Relaxed surfaces of Zr8O2N3 (R-3m)

Miller indices refer to the conventional cell with roughly a = 6.5 Å, c = 15.8 Å. A slab's termination, or an adsorbate's site, needn't be the most stable one. Unless it was free, the lattice is the bulk crystal's, which may come from another functional.

A (01-12) slab (6 N, 4 O and 16 Zr atoms), relaxed in RPBE with the first 13 atoms held:
26
Lattice="6.5106 0 0 0 6.5728 0 0 0 22.0121" pbc="T T F"
N 3.219 0 6.144
O 0.005 0 6.185
O 3.183 3.286 6.168
Zr 1.663 1.596 6.411
Zr 4.798 1.582 6.393
Zr 1.663 4.977 6.411
Zr 4.798 4.991 6.393
Zr 0.017 0 8.606
Zr 3.168 0 8.557
N 1.596 1.643 8.597
Zr 0.024 3.286 8.637
Zr 3.176 3.286 8.588
N 1.596 4.93 8.597
O 6.483 0 10.903
Zr 1.568 1.666 10.877
O 3.213 3.286 10.888
N 6.456 3.286 10.925
Zr 1.568 4.907 10.877
Zr 4.846 1.638 10.978
Zr 4.846 4.935 10.978
Zr 6.351 0 13.137
Zr 3.342 3.286 13.136
Zr 6.379 3.286 13.148
Zr 3.319 0 13.207
N 4.85 1.653 13.399
N 4.85 4.919 13.399

A (01-12) slab (6 N, 4 O and 16 Zr atoms), relaxed in RPBE with the first 13 atoms held:
26
Lattice="6.5106 0 0 0 6.5728 0 0 0 22.0121" pbc="T T F"
N 4.826 1.652 6.132
N 4.826 4.92 6.132
Zr 3.291 0 6.333
Zr 6.321 0 6.382
Zr 3.324 3.286 6.382
Zr 6.359 3.286 6.37
O 6.448 0 8.603
Zr 1.535 1.661 8.637
Zr 4.85 1.661 8.568
O 3.193 3.286 8.603
N 6.448 3.286 8.603
Zr 1.535 4.911 8.637
Zr 4.85 4.911 8.568
Zr 3.219 0 10.943
Zr 6.491 0 10.915
N 1.586 1.64 10.902
Zr 3.181 3.286 10.933
Zr 6.482 3.286 10.912
N 1.586 4.933 10.902
Zr 1.651 1.595 13.082
Zr 4.788 1.582 13.142
Zr 1.651 4.978 13.082
Zr 4.788 4.991 13.142
O 6.506 0 13.343
N 3.206 0 13.366
O 3.158 3.286 13.351

A (01-12) slab with H added as an adsorbate (1 H, 6 N, 4 O and 16 Zr atoms), relaxed in RPBE with the first 13 atoms held:
27
Lattice="6.5106 0 0 0 6.5728 0 0 0 22.0121" pbc="T T F"
N 3.219 0 6.144
O 0.005 0 6.185
O 3.183 3.286 6.168
Zr 1.663 1.596 6.411
Zr 4.798 1.582 6.393
Zr 1.663 4.977 6.411
Zr 4.798 4.991 6.393
Zr 0.017 0 8.606
Zr 3.168 0 8.557
N 1.596 1.643 8.597
Zr 0.024 3.286 8.637
Zr 3.176 3.286 8.588
N 1.596 4.93 8.597
O 6.473 0 10.902
Zr 1.569 1.66 10.885
O 3.217 3.288 10.883
N 6.442 3.281 10.933
Zr 1.559 4.9 10.874
Zr 4.841 1.637 10.964
Zr 4.843 4.934 10.968
H 1.561 1.662 13.099
Zr 3.346 3.288 13.129
Zr 6.386 3.282 13.148
Zr 6.32 6.559 13.129
Zr 3.293 6.568 13.197
N 4.847 1.649 13.396
N 4.845 4.908 13.389

A (01-12) slab with H added as an adsorbate (1 H, 6 N, 4 O and 16 Zr atoms), relaxed in RPBE with the first 13 atoms held:
27
Lattice="6.5106 0 0 0 6.5728 0 0 0 22.0121" pbc="T T F"
N 3.219 0 6.144
O 0.005 0 6.185
O 3.183 3.286 6.168
Zr 1.663 1.596 6.411
Zr 4.798 1.582 6.393
Zr 1.663 4.977 6.411
Zr 4.798 4.991 6.393
Zr 0.017 0 8.606
Zr 3.168 0 8.557
N 1.596 1.643 8.597
Zr 0.024 3.286 8.637
Zr 3.176 3.286 8.588
N 1.596 4.93 8.597
O 6.47 0 10.949
Zr 1.574 1.651 10.88
O 3.206 3.286 10.879
N 6.484 3.286 10.931
Zr 1.574 4.922 10.88
Zr 4.854 1.636 10.966
Zr 4.854 4.937 10.966
Zr 3.391 3.286 13.093
Zr 6.394 3.286 13.121
Zr 6.469 0 13.201
Zr 3.299 0 13.314
N 4.9 1.62 13.381
N 4.9 4.953 13.381
H 1.561 0.004 14.465

A (01-12) slab with H added as an adsorbate (1 H, 6 N, 4 O and 16 Zr atoms), relaxed in RPBE with the first 13 atoms held:
27
Lattice="6.5106 0 0 0 6.5728 0 0 0 22.0121" pbc="T T F"
N 4.826 1.652 6.132
N 4.826 4.92 6.132
Zr 3.291 0 6.333
Zr 6.321 0 6.382
Zr 3.324 3.286 6.382
Zr 6.359 3.286 6.37
O 6.448 0 8.603
Zr 1.535 1.661 8.637
Zr 4.85 1.661 8.568
O 3.193 3.286 8.603
N 6.448 3.286 8.603
Zr 1.535 4.911 8.637
Zr 4.85 4.911 8.568
Zr 6.494 0 10.918
N 1.583 1.643 10.904
Zr 3.181 3.286 10.929
Zr 6.47 3.286 10.909
N 1.583 4.93 10.904
Zr 3.219 0 10.957
Zr 1.642 1.592 13.087
H 0.053 3.286 13.097
Zr 1.642 4.981 13.087
Zr 4.779 1.575 13.159
Zr 4.779 4.998 13.159
N 3.196 0 13.394
O 6.501 0 13.354
O 3.136 3.286 13.353

A (01-12) slab with H added as an adsorbate (1 H, 6 N, 4 O and 16 Zr atoms), relaxed in RPBE with the first 13 atoms held:
27
Lattice="6.5106 0 0 0 6.5728 0 0 0 22.0121" pbc="T T F"
N 4.826 1.652 6.132
N 4.826 4.92 6.132
Zr 3.291 0 6.333
Zr 6.321 0 6.382
Zr 3.324 3.286 6.382
Zr 6.359 3.286 6.37
O 6.448 0 8.603
Zr 1.535 1.661 8.637
Zr 4.85 1.661 8.568
O 3.193 3.286 8.603
N 6.448 3.286 8.603
Zr 1.535 4.911 8.637
Zr 4.85 4.911 8.568
N 1.564 1.634 10.892
Zr 3.175 3.285 10.943
Zr 6.487 3.319 10.909
Zr 6.491 6.545 10.922
N 1.608 4.927 10.953
Zr 3.211 6.562 10.953
Zr 1.677 1.59 13.045
Zr 4.777 1.563 13.084
Zr 1.55 4.97 13.18
O 6.506 0.133 13.281
Zr 4.835 4.974 13.274
O 3.147 3.261 13.376
N 3.199 6.507 13.381
H 6.487 4.458 14.496

A (01-12) slab with O added as an adsorbate (6 N, 5 O and 16 Zr atoms), relaxed in RPBE with the first 13 atoms held:
27
Lattice="6.5106 0 0 0 6.5728 0 0 0 22.0121" pbc="T T F"
N 3.219 0 6.144
O 0.005 0 6.185
O 3.183 3.286 6.168
Zr 1.663 1.596 6.411
Zr 4.798 1.582 6.393
Zr 1.663 4.977 6.411
Zr 4.798 4.991 6.393
Zr 0.017 0 8.606
Zr 3.168 0 8.557
N 1.596 1.643 8.597
Zr 0.024 3.286 8.637
Zr 3.176 3.286 8.588
N 1.596 4.93 8.597
O 6.497 0.016 10.912
Zr 4.824 1.619 10.943
Zr 1.577 1.676 10.868
O 3.204 3.293 10.893
N 6.449 3.265 10.95
Zr 1.574 4.922 10.854
Zr 4.861 4.932 10.951
Zr 3.282 0.046 13.14
Zr 6.335 0.014 13.124
Zr 3.34 3.287 13.119
Zr 6.407 3.272 13.127
O 1.574 1.671 13.277
N 4.852 4.922 13.34
N 4.855 1.669 13.365

A (01-12) slab with O added as an adsorbate (6 N, 5 O and 16 Zr atoms), relaxed in RPBE with the first 13 atoms held:
27
Lattice="6.5106 0 0 0 6.5728 0 0 0 22.0121" pbc="T T F"
N 4.826 1.652 6.132
N 4.826 4.92 6.132
Zr 3.291 0 6.333
Zr 6.321 0 6.382
Zr 3.324 3.286 6.382
Zr 6.359 3.286 6.37
O 6.448 0 8.603
Zr 1.535 1.661 8.637
Zr 4.85 1.661 8.568
O 3.193 3.286 8.603
N 6.448 3.286 8.603
Zr 1.535 4.911 8.637
Zr 4.85 4.911 8.568
Zr 3.222 0 10.939
Zr 6.472 0 10.918
N 1.586 1.647 10.916
Zr 3.215 3.286 10.924
Zr 6.475 3.286 10.919
N 1.586 4.925 10.916
Zr 1.632 1.603 13.067
Zr 4.81 1.608 13.141
Zr 1.632 4.97 13.067
Zr 4.81 4.965 13.141
O 0.015 0 13.376
N 3.186 0 13.355
O 0.034 3.287 13.422
O 3.145 3.286 13.376
